Relaxed crystal structures

NaCa2IO6 (P21/c), relaxed in r2SCAN:
{"group": "P2_1/c", "cell": {"a": 5.518, "b": 5.798, "c": 9.565, "beta": 124.07}, "sites": [["Na", "2a", 0, 0, 0], ["Ca", "4e", 0.2245, 0.0593, 0.7436], ["I", "2d", 0.5, 0, 0.5], ["O", "4e", 0.1769, 0.175, 0.4542], ["O", "4e", 0.2635, 0.7334, 0.4275], ["O", "4e", 0.3936, 0.0566, 0.279]]}

Ca2SiO4 (P63mc), relaxed in r2SCAN:
{"group": "P6_3mc", "cell": {"a": 5.446, "c": 7.497}, "sites": [["Ca", "2a", 0, 0, 0], ["Ca", "2b", "1/3", "2/3", 0.7673], ["Si", "2b", "1/3", "2/3", 0.2854], ["O", "2b", "1/3", "2/3", 0.4993], ["O", "6c", 0.1689, 0.8311, 0.2237]]}

CaB2O4 (Aea2), relaxed in r2SCAN:
{"group": "Aea2", "cell": {"a": 11.617, "b": 6.198, "c": 4.266}, "sites": [["Ca", "4a", 0, 0, 0.273], ["B", "8b", 0.1922, 0.875, 0.84], ["O", "8b", 0.0861, 0.8416, 0.7381], ["O", "8b", 0.2077, 0.896, 0.1645]]}

CaBeSiO4 (I-4), relaxed in r2SCAN:
{"group": "I-4", "cell": {"a": 4.862, "c": 6.793}, "sites": [["Ca", "2b", 0, 0, 0.5], ["Si", "2a", 0, 0, 0], ["Be", "2c", 0, 0.5, 0.25], ["O", "8g", 0.1364, 0.2442, 0.132]]}

CaBeSiO4 (Cc), relaxed in r2SCAN:
{"group": "Cc", "cell": {"a": 4.734, "b": 8.258, "c": 7.98, "beta": 89.71}, "sites": [["Ca", "4a", 0.92, -0.0126, 0.262], ["Si", "4a", 0.4218, 0.1684, 0.0506], ["Be", "4a", 0.4215, 0.8421, 0.9381], ["O", "4a", 0.6431, 0.6929, 0.9373], ["O", "4a", 0.6321, 0.3242, 0.0463], ["O", "4a", 0.5949, 1.0064, -0.006], ["O", "4a", 0.3134, 0.149, 0.2437]]}

CaAlBO4 (I-4), relaxed in r2SCAN:
{"group": "I-4", "cell": {"a": 4.93, "c": 6.336}, "sites": [["Ca", "2b", 0, 0, 0.5], ["B", "2a", 0, 0, 0], ["Al", "2c", 0, 0.5, 0.25], ["O", "8g", 0.1353, 0.2118, 0.1297]]}

CaAlBO4 (I-4), relaxed in r2SCAN:
{"group": "I-4", "cell": {"a": 4.863, "c": 6.899}, "sites": [["Ca", "2b", 0, 0, 0.5], ["Al", "2a", 0, 0, 0], ["B", "2c", 0, 0.5, 0.25], ["O", "8g", 0.1268, 0.2777, 0.1345]]}

CaSiB2O6 (P1), relaxed in r2SCAN:
{"group": "P1", "cell": {"a": 4.861, "b": 4.405, "c": 4.898, "alpha": 94.71, "beta": 108.47, "gamma": 91.26}, "sites": [["Ca", "1a", 0, 0, 0], ["Si", "1a", 0.608, 0.4849, 0.3562], ["B", "1a", 0.1853, 0.775, 0.5258], ["B", "1a", 0.3858, 0.3249, 0.7689], ["O", "1a", 0.4898, 0.2336, 0.0719], ["O", "1a", 0.3741, 0.7406, 0.3514], ["O", "1a", 0.1562, 0.1013, 0.5909], ["O", "1a", 0.8928, 0.6523, 0.3218], ["O", "1a", 0.2666, 0.6216, 0.7808], ["O", "1a", 0.6435, 0.3332, 0.6614]]}

CaB2O4 (I-4), relaxed in r2SCAN:
{"group": "I-4", "cell": {"a": 4.587, "c": 6.282}, "sites": [["Ca", "2b", 0, 0, 0.5], ["B", "2a", 0, 0, 0], ["B", "2c", 0, 0.5, 0.25], ["O", "8g", 0.1117, 0.2443, 0.1311]]}

CaB2O4 (Ama2), relaxed in r2SCAN:
{"group": "Ama2", "cell": {"a": 7.465, "b": 7.576, "c": 4.442}, "sites": [["Ca", "4b", 0.25, 0.0011, 0], ["B", "8c", 0.0572, 0.1659, 0.4788], ["O", "4a", 0, 0, 0.3332], ["O", "4b", 0.25, 0.1596, 0.5732], ["O", "8c", 0.0463, 0.3088, 0.2555]]}
